Relaxed surfaces of Ta4MoFe (P4/mmm)

Miller indices refer to the conventional cell with roughly a = 3.2 Å, c = 9.8 Å. A slab's termination, or an adsorbate's site, needn't be the most stable one. Unless it was free, the lattice is the bulk crystal's, which may come from another functional.

A (103) slab (10 Fe, 10 Mo and 40 Ta atoms), relaxed in r2SCAN:
60
Lattice="3.1758 0 0 0 27.2478 0 0 0 24.166" pbc="T T F"
Ta 1.588 4.505 7.531
Ta 0 11.177 7.55
Ta 1.588 18.128 7.531
Ta 0 24.801 7.55
Ta 1.588 0.049 7.586
Mo 0 2.343 7.568
Ta 1.588 13.673 7.586
Mo 0 15.967 7.568
Ta 0 6.843 7.684
Ta 0 20.467 7.684
Fe 1.588 9.028 7.771
Fe 1.588 22.651 7.771
Mo 0 0.043 9.769
Ta 1.588 2.291 9.776
Fe 1.588 6.79 9.822
Ta 0 8.979 9.761
Ta 1.588 11.398 9.837
Mo 0 13.667 9.769
Ta 1.588 15.915 9.776
Fe 1.588 20.414 9.822
Ta 0 22.603 9.761
Ta 1.588 25.022 9.837
Ta 0 4.649 9.886
Ta 0 18.273 9.886
Ta 1.588 0.037 12.036
Ta 0 6.751 12.02
Ta 1.588 13.661 12.036
Ta 0 20.375 12.02
Ta 0 2.432 12.146
Fe 1.588 4.591 12.083
Ta 1.588 9.146 12.13
Mo 0 11.403 12.083
Ta 0 16.055 12.146
Fe 1.588 18.215 12.083
Ta 1.588 22.769 12.13
Mo 0 25.027 12.083
Fe 1.588 2.392 14.344
Ta 0 4.533 14.28
Ta 1.588 11.408 14.329
Fe 1.588 16.016 14.344
Ta 0 18.157 14.28
Ta 1.588 25.031 14.329
Ta 0 0.203 14.404
Ta 1.588 6.891 14.39
Mo 0 9.139 14.397
Ta 0 13.827 14.404
Ta 1.588 20.515 14.39
Mo 0 22.763 14.397
Fe 1.588 0.155 16.395
Fe 1.588 13.778 16.395
Ta 0 2.339 16.482
Ta 0 15.963 16.482
Ta 1.588 4.678 16.635
Mo 0 6.839 16.598
Ta 1.588 9.133 16.579
Ta 0 11.629 16.616
Ta 1.588 18.301 16.635
Mo 0 20.463 16.598
Ta 1.588 22.757 16.579
Ta 0 25.253 16.616

A (110) slab (10 Fe, 10 Mo and 40 Ta atoms), relaxed in r2SCAN:
60
Lattice="4.4912 0 0 0 19.4771 0 0 0 23.8825" pbc="T T F"
Mo 2.246 0 7.426
Mo 2.246 9.739 7.426
Ta 0 1.562 7.476
Ta 2.246 3.383 7.541
Ta 2.246 6.356 7.541
Ta 0 8.177 7.476
Ta 0 11.3 7.476
Ta 2.246 13.121 7.541
Ta 2.246 16.094 7.541
Ta 0 17.915 7.476
Fe 0 4.869 7.625
Fe 0 14.608 7.625
Mo 0 0 9.656
Ta 2.246 1.592 9.673
Ta 0 3.36 9.697
Fe 2.246 4.869 9.691
Ta 0 6.379 9.697
Ta 2.246 8.147 9.673
Mo 0 9.739 9.656
Ta 2.246 11.33 9.673
Ta 0 13.098 9.697
Fe 2.246 14.608 9.691
Ta 0 16.117 9.697
Ta 2.246 17.886 9.673
Mo 2.246 0 11.941
Ta 0 1.586 11.941
Ta 2.246 3.373 11.941
Fe 0 4.869 11.941
Ta 2.246 6.365 11.941
Ta 0 8.153 11.941
Mo 2.246 9.739 11.941
Ta 0 11.324 11.941
Ta 2.246 13.112 11.941
Fe 0 14.608 11.941
Ta 2.246 16.104 11.941
Ta 0 17.891 11.941
Mo 0 0 14.227
Ta 2.246 1.592 14.209
Ta 0 3.36 14.186
Fe 2.246 4.869 14.191
Ta 0 6.379 14.186
Ta 2.246 8.147 14.209
Mo 0 9.739 14.227
Ta 2.246 11.33 14.209
Ta 0 13.098 14.186
Fe 2.246 14.608 14.191
Ta 0 16.117 14.186
Ta 2.246 17.886 14.209
Ta 2.246 3.383 16.341
Fe 0 4.869 16.258
Ta 2.246 6.356 16.341
Ta 2.246 13.121 16.341
Fe 0 14.608 16.258
Ta 2.246 16.094 16.341
Ta 0 1.562 16.407
Ta 0 8.177 16.407
Ta 0 11.3 16.407
Ta 0 17.915 16.407
Mo 2.246 0 16.457
Mo 2.246 9.739 16.457

A (001) slab (4 Fe, 4 Mo and 16 Ta atoms, net moment 1.9 μB), relaxed in r2SCAN:
24
Lattice="3.1758 0 0 0 6.3516 0 0 0 34.3771" pbc="T T F"
Fe 1.588 4.764 7.654
Ta 0 3.227 8.937
Ta 0 6.3 8.937
Ta 1.588 1.588 10.713
Ta 1.588 4.764 10.729
Mo 0 0.001 12.319
Mo 0 3.175 12.319
Ta 1.588 1.588 13.909
Ta 1.588 4.764 13.916
Ta 0 0.001 15.698
Ta 0 3.175 15.698
Fe 1.588 1.588 17.187
Fe 1.588 4.764 17.19
Ta 0 3.177 18.679
Ta 0 6.351 18.679
Ta 1.588 1.588 20.461
Ta 1.588 4.764 20.468
Mo 0 3.177 22.058
Mo 0 6.351 22.058
Ta 1.588 1.588 23.648
Ta 1.588 4.764 23.665
Ta 0 0.051 25.44
Ta 0 3.125 25.44
Fe 1.588 1.588 26.723

A (102) slab (8 Fe, 8 Mo and 32 Ta atoms, net moment 0.4 μB), relaxed in r2SCAN:
48
Lattice="3.1758 0 0 0 23.2536 0 0 0 25.5401" pbc="T T F"
Mo 0 7.947 7.552
Ta 1.588 5.931 7.921
Ta 1.588 17.448 8.01
Ta 0 15.114 8.35
Ta 0 3.505 8.424
Fe 1.588 13.089 8.994
Fe 1.588 1.531 9.068
Ta 0 10.988 9.245
Ta 0 22.695 9.306
Ta 1.588 20.335 9.525
Ta 1.588 8.619 9.592
Mo 0 18.081 9.969
Mo 0 6.43 10.133
Ta 1.588 4.225 10.642
Ta 1.588 15.836 10.561
Ta 0 1.86 11.045
Ta 0 13.448 10.964
Fe 1.588 11.338 11.408
Fe 1.588 22.977 11.472
Ta 0 9.272 11.911
Ta 0 20.908 11.858
Ta 1.588 18.542 12.203
Ta 1.588 6.907 12.318
Mo 0 16.32 12.713
Mo 0 4.681 12.827
Ta 1.588 14.095 13.222
Ta 1.588 2.46 13.337
Ta 0 11.729 13.629
Ta 0 0.093 13.682
Fe 1.588 9.663 14.133
Fe 1.588 21.278 14.068
Ta 0 19.141 14.495
Ta 0 7.553 14.576
Ta 1.588 16.776 14.898
Ta 1.588 5.165 14.979
Mo 0 14.571 15.407
Mo 0 2.92 15.571
Ta 1.588 12.382 15.948
Ta 1.588 0.666 16.015
Ta 0 21.56 16.235
Ta 0 10.013 16.295
Fe 1.588 7.913 16.546
Fe 1.588 19.471 16.472
Ta 0 17.496 17.116
Ta 0 5.888 17.19
Ta 1.588 3.553 17.53
Ta 1.588 15.07 17.619
Mo 0 13.054 17.988

A (111) slab (10 Fe, 10 Mo and 40 Ta atoms), relaxed in r2SCAN with the first 24 atoms held:
60
Lattice="4.4912 0 0 0 19.9882 0 0 0 25.4402" pbc="T T F"
Ta 2.246 7.935 10.709
Ta 0 17.929 10.709
Mo 0 9.49 11.067
Mo 2.246 19.484 11.067
Ta 0 1.05 11.426
Ta 2.246 11.044 11.426
Ta 2.246 2.788 11.826
Ta 0 12.782 11.826
Fe 0 4.24 12.161
Fe 2.246 14.234 12.161
Ta 2.246 5.693 12.496
Ta 0 15.687 12.496
Ta 0 7.431 12.897
Ta 2.246 17.425 12.897
Mo 2.246 8.985 13.255
Mo 0 18.979 13.255
Ta 2.246 0.545 13.614
Ta 0 10.539 13.614
Ta 0 2.283 14.015
Ta 2.246 12.277 14.015
Fe 2.246 3.736 14.349
Fe 0 13.73 14.349
Ta 0 5.188 14.684
Ta 2.246 15.182 14.684
Ta 2.246 3.877 7.761
Ta 0 13.871 7.761
Fe 0 5.307 8.038
Fe 2.246 15.301 8.038
Ta 2.246 6.72 8.223
Ta 0 16.714 8.223
Ta 0 8.479 8.572
Ta 2.246 18.473 8.572
Mo 2.246 9.957 8.84
Mo 0 19.951 8.84
Ta 2.246 1.487 9.243
Ta 0 11.481 9.243
Ta 0 3.223 9.559
Ta 2.246 13.217 9.559
Fe 2.246 4.754 10.004
Fe 0 14.749 10.004
Ta 0 6.192 10.34
Ta 2.246 16.187 10.34
Ta 2.246 6.903 15.092
Ta 0 16.897 15.092
Mo 0 8.455 15.456
Mo 2.246 18.449 15.456
Ta 0 0.045 15.909
Ta 2.246 10.039 15.909
Ta 2.246 1.77 16.17
Ta 0 11.764 16.17
Fe 0 3.275 16.377
Fe 2.246 13.269 16.377
Ta 2.246 4.649 16.779
Ta 0 14.643 16.779
Ta 0 6.417 17.238
Ta 2.246 16.411 17.238
Mo 2.246 7.834 17.59
Mo 0 17.828 17.59
Ta 0 9.398 17.798
Ta 2.246 19.392 17.798

A (116) slab (16 Fe, 16 Mo and 64 Ta atoms), relaxed in r2SCAN:
96
Lattice="4.4912 0 0 0 33.2494 0 0 0 24.3233" pbc="T T F"
Mo 0 3.771 7.644
Ta 0 6.345 7.585
Ta 0 14.476 7.583
Mo 0 20.396 7.644
Ta 0 22.969 7.585
Ta 0 31.101 7.583
Ta 0 0.812 7.712
Ta 0 17.437 7.712
Fe 0 11.864 7.814
Fe 0 28.489 7.814
Ta 0 9.113 7.903
Ta 0 25.738 7.903
Mo 2.246 1.894 8.821
Ta 2.246 4.646 8.81
Ta 2.246 12.784 8.765
Ta 2.246 15.703 8.81
Mo 2.246 18.519 8.821
Ta 2.246 21.271 8.81
Ta 2.246 29.409 8.765
Ta 2.246 32.328 8.81
Ta 2.246 7.475 8.957
Fe 2.246 10.094 9.002
Ta 2.246 24.1 8.957
Fe 2.246 26.719 9.002
Mo 0 0.029 10.135
Ta 0 2.799 10.076
Ta 0 10.994 10.13
Mo 0 16.654 10.135
Ta 0 19.424 10.076
Ta 0 27.618 10.13
Fe 0 8.314 10.232
Ta 0 13.872 10.232
Fe 0 24.939 10.232
Ta 0 30.497 10.232
Ta 0 5.643 10.273
Ta 0 22.268 10.273
Ta 2.246 0.962 11.427
Ta 2.246 17.587 11.427
Fe 2.246 6.492 11.521
Ta 2.246 9.161 11.467
Mo 2.246 14.818 11.485
Fe 2.246 23.116 11.521
Ta 2.246 25.786 11.467
Mo 2.246 31.442 11.485
Ta 2.246 3.835 11.565
Ta 2.246 12.052 11.558
Ta 2.246 20.46 11.565
Ta 2.246 28.676 11.558
Fe 0 4.673 12.802
Ta 0 7.329 12.758
Mo 0 12.972 12.838
Ta 0 15.738 12.766
Fe 0 21.298 12.802
Ta 0 23.954 12.758
Mo 0 29.597 12.838
Ta 0 32.363 12.766
Ta 0 2.004 12.856
Ta 0 10.202 12.896
Ta 0 18.628 12.856
Ta 0 26.827 12.896
Ta 2.246 5.522 14.05
Ta 2.246 22.146 14.05
Fe 2.246 2.85 14.092
Ta 2.246 13.917 14.091
Fe 2.246 19.475 14.092
Ta 2.246 30.542 14.091
Ta 2.246 0.171 14.194
Ta 2.246 8.366 14.248
Mo 2.246 11.136 14.188
Ta 2.246 16.796 14.194
Ta 2.246 24.991 14.248
Mo 2.246 27.76 14.188
Fe 0 1.071 15.322
Fe 0 17.695 15.322
Ta 0 3.69 15.367
Ta 0 20.315 15.367
Ta 0 6.518 15.513
Mo 0 9.271 15.502
Ta 0 12.086 15.513
Ta 0 23.143 15.513
Mo 0 25.895 15.502
Ta 0 28.711 15.513
Ta 0 15.006 15.558
Ta 0 31.63 15.558
Ta 2.246 2.051 16.42
Ta 2.246 18.676 16.42
Fe 2.246 15.926 16.509
Fe 2.246 32.55 16.509
Ta 2.246 10.353 16.611
Ta 2.246 26.977 16.611
Ta 2.246 4.82 16.738
Mo 2.246 7.394 16.679
Ta 2.246 13.314 16.74
Ta 2.246 21.445 16.738
Mo 2.246 24.019 16.679
Ta 2.246 29.938 16.74
